Relaxed structures: P-4m2 AlGaAs2(001) [zincblende (100)] on Fm-3m YN(100)

4 cells of AlGaAs2(001) on 5 of YN(100), with [010] along [01-3]; the film is strained by −3.3% and −3.3% in the plane and +3.1% along its normal. The learned potential PET-MAD placed the film on the substrate, for up to three pairs of terminations. DFT then relaxed up to 6 Å on each side of the interface, with the rest of the substrate held and the rest of the film rigid, and the same atoms of each slab alone.

The interface (16 Al, 32 As, 16 Ga, 50 N and 50 Y atoms), relaxed in r2SCAN+rVV10:
164
Lattice="3.4554 6.9108 0 -6.9108 3.4554 0 0 0 60.48" pbc="T T F"
Y -1.728 1.726 7.499
N -3.46 3.452 7.536
N -0.005 3.452 7.536
Y -5.183 5.181 7.499
Y -1.728 5.181 7.499
Y 1.728 5.181 7.499
N -3.46 6.907 7.536
N -0.005 6.907 7.536
N 3.451 6.907 7.536
Y -1.728 8.636 7.499
N -1.733 1.727 9.863
Y -6.907 3.456 9.88
Y -3.452 3.456 9.88
Y 0.003 3.456 9.88
N -5.188 5.182 9.863
N -1.733 5.182 9.863
N 1.723 5.182 9.863
Y -3.452 6.911 9.88
Y 0.003 6.911 9.88
N -1.733 8.638 9.863
N 0 0 12.333
Y -1.728 1.728 12.333
N -3.455 3.455 12.333
N 0 3.455 12.333
Y -5.183 5.183 12.333
Y -1.728 5.183 12.333
Y 1.728 5.183 12.333
N -3.455 6.911 12.333
N 0 6.911 12.333
Y -1.728 8.639 12.333
Y 0 0 14.776
N -1.728 1.728 14.776
Y -3.455 3.455 14.776
Y 0 3.455 14.776
N -5.183 5.183 14.776
N -1.728 5.183 14.776
N 1.728 5.183 14.776
Y -3.455 6.911 14.776
Y 0 6.911 14.776
N -1.728 8.639 14.776
N 0 0 17.22
Y -1.728 1.728 17.22
N -3.455 3.455 17.22
N 0 3.455 17.22
Y -5.183 5.183 17.22
Y -1.728 5.183 17.22
Y 1.728 5.183 17.22
N -3.455 6.911 17.22
N 0 6.911 17.22
Y -1.728 8.639 17.22
Y 0 0 19.663
N -1.728 1.728 19.663
Y -3.455 3.455 19.663
Y 0 3.455 19.663
N -5.183 5.183 19.663
N -1.728 5.183 19.663
N 1.728 5.183 19.663
Y -3.455 6.911 19.663
Y 0 6.911 19.663
N -1.728 8.639 19.663
N 0 0 22.106
Y -1.728 1.728 22.106
N -3.455 3.455 22.106
N 0 3.455 22.106
Y -5.183 5.183 22.106
Y -1.728 5.183 22.106
Y 1.728 5.183 22.106
N -3.455 6.911 22.106
N 0 6.911 22.106
Y -1.728 8.639 22.106
Y 0 0 24.55
N -1.728 1.728 24.55
Y -3.455 3.455 24.55
Y 0 3.455 24.55
N -5.183 5.183 24.55
N -1.728 5.183 24.55
N 1.728 5.183 24.55
Y -3.455 6.911 24.55
Y 0 6.911 24.55
N -1.728 8.639 24.55
Y -1.749 1.753 26.968
N -3.455 3.456 27.041
N -0.03 3.482 26.999
Y -5.161 5.158 26.969
Y -1.724 5.199 27.013
Y 1.728 5.183 26.981
N -3.416 6.917 27.017
N -0.041 6.905 27.016
Y -1.732 8.624 27.014
N -3.426 10.34 27
N -1.694 1.66 29.211
N -5.22 5.251 29.211
N 1.726 5.183 29.27
Y -0.051 0.082 29.372
Y 0.051 3.372 29.37
Y -3.454 3.456 29.512
Y -3.573 6.922 29.471
Y 0.116 6.901 29.465
N -1.761 5.176 29.559
N -1.694 8.649 29.556
Ga -1.495 4.99 31.504
Ga -1.945 8.836 31.505
As -1.828 2.681 32.226
As -5.054 4.241 32.221
As 0.102 6.534 32.421
As -3.586 7.339 32.422
Al 0.016 1.743 33.658
Al 1.724 5.213 33.793
Al -3.445 3.464 33.892
Al -1.743 6.929 33.998
As 0.844 3.453 35.227
As 2.621 6.958 35.23
As -2.595 5.167 35.385
As -0.86 8.681 35.384
Ga -0.837 4.311 36.773
Ga -4.345 6.082 36.759
Ga 0.894 7.777 36.76
Ga -2.612 9.546 36.773
As -1.726 2.61 38.226
As -5.181 4.338 38.226
As 0.002 6.065 38.226
As -3.454 7.793 38.226
Al 0.002 1.745 39.689
Al -3.453 3.473 39.689
Al 1.73 5.2 39.689
Al -1.725 6.928 39.689
As 0.868 3.472 41.151
As -2.587 5.199 41.151
As 2.596 6.927 41.151
As -0.859 8.655 41.151
Ga -0.858 4.335 42.613
Ga -4.314 6.063 42.613
Ga 0.869 7.791 42.613
Ga -2.586 9.519 42.613
As -1.726 2.61 44.074
As -5.181 4.338 44.074
As 0.002 6.065 44.074
As -3.454 7.793 44.074
Al 0.002 1.745 45.537
Al -3.453 3.473 45.537
Al 1.73 5.2 45.537
Al -1.725 6.928 45.537
As 0.868 3.472 46.999
As -2.587 5.199 46.999
As 2.596 6.927 46.999
As -0.859 8.655 46.999
Ga -0.858 4.335 48.461
Ga -4.314 6.063 48.461
Ga 0.869 7.791 48.461
Ga -2.586 9.519 48.461
As -1.73 2.601 49.912
As -5.175 4.346 49.912
As 0.008 6.073 49.912
As -3.458 7.784 49.912
Al 0.003 1.745 51.396
Al -3.455 3.469 51.399
Al 1.728 5.197 51.399
Al -1.725 6.928 51.396
As 0.557 3.623 52.933
As -2.285 5.048 52.931
As 2.898 6.776 52.931
As -1.17 8.806 52.933
Ga -4.319 6.065 53
Ga 0.864 7.792 53

The strained slab of P-4m2 AlGaAs2(001) [zincblende (100)] alone (16 Al, 32 As and 16 Ga atoms), relaxed in r2SCAN+rVV10:
64
Lattice="3.4554 6.9108 0 -6.9108 3.4554 0 0 0 34.56" pbc="T T F"
Ga -0.864 4.338 6.817
Ga -2.592 9.522 6.817
As -1.888 2.292 6.939
As -5.024 4.658 6.938
As 0.159 6.386 6.938
As -3.616 7.475 6.939
Al 0 1.747 8.496
Al -3.456 3.475 8.496
Al 1.727 5.203 8.496
Al -1.728 6.93 8.495
As 0.851 3.481 9.977
As -2.581 5.197 9.978
As 2.602 6.925 9.978
As -0.876 8.664 9.977
Ga -0.865 4.339 11.443
Ga -4.32 6.067 11.427
Ga 0.863 7.795 11.427
Ga -2.592 9.522 11.443
As -1.73 2.612 12.894
As -5.185 4.34 12.894
As -0.002 6.068 12.894
As -3.457 7.795 12.894
Al -0.002 1.747 14.357
Al -3.457 3.475 14.357
Al 1.726 5.203 14.357
Al -1.729 6.93 14.357
As 0.864 3.474 15.819
As -2.591 5.202 15.819
As 2.592 6.929 15.819
As -0.863 8.657 15.819
Ga -0.862 4.338 17.281
Ga -4.318 6.066 17.281
Ga 0.866 7.793 17.281
Ga -2.59 9.521 17.281
As -1.73 2.612 18.742
As -5.185 4.34 18.742
As -0.002 6.068 18.742
As -3.457 7.795 18.742
Al -0.002 1.747 20.205
Al -3.457 3.475 20.205
Al 1.726 5.203 20.205
Al -1.729 6.93 20.205
As 0.864 3.474 21.667
As -2.591 5.202 21.667
As 2.592 6.929 21.667
As -0.863 8.657 21.667
Ga -0.862 4.338 23.129
Ga -4.318 6.066 23.129
Ga 0.866 7.793 23.129
Ga -2.59 9.521 23.129
As -1.734 2.603 24.58
As -5.179 4.348 24.58
As 0.004 6.075 24.58
As -3.462 7.786 24.58
Al -0.001 1.747 26.064
Al -3.458 3.472 26.066
Al 1.725 5.199 26.066
Al -1.729 6.93 26.064
As 0.554 3.626 27.6
As -2.289 5.05 27.599
As 2.894 6.778 27.599
As -1.174 8.809 27.6
Ga -4.323 6.067 27.668
Ga 0.861 7.795 27.668
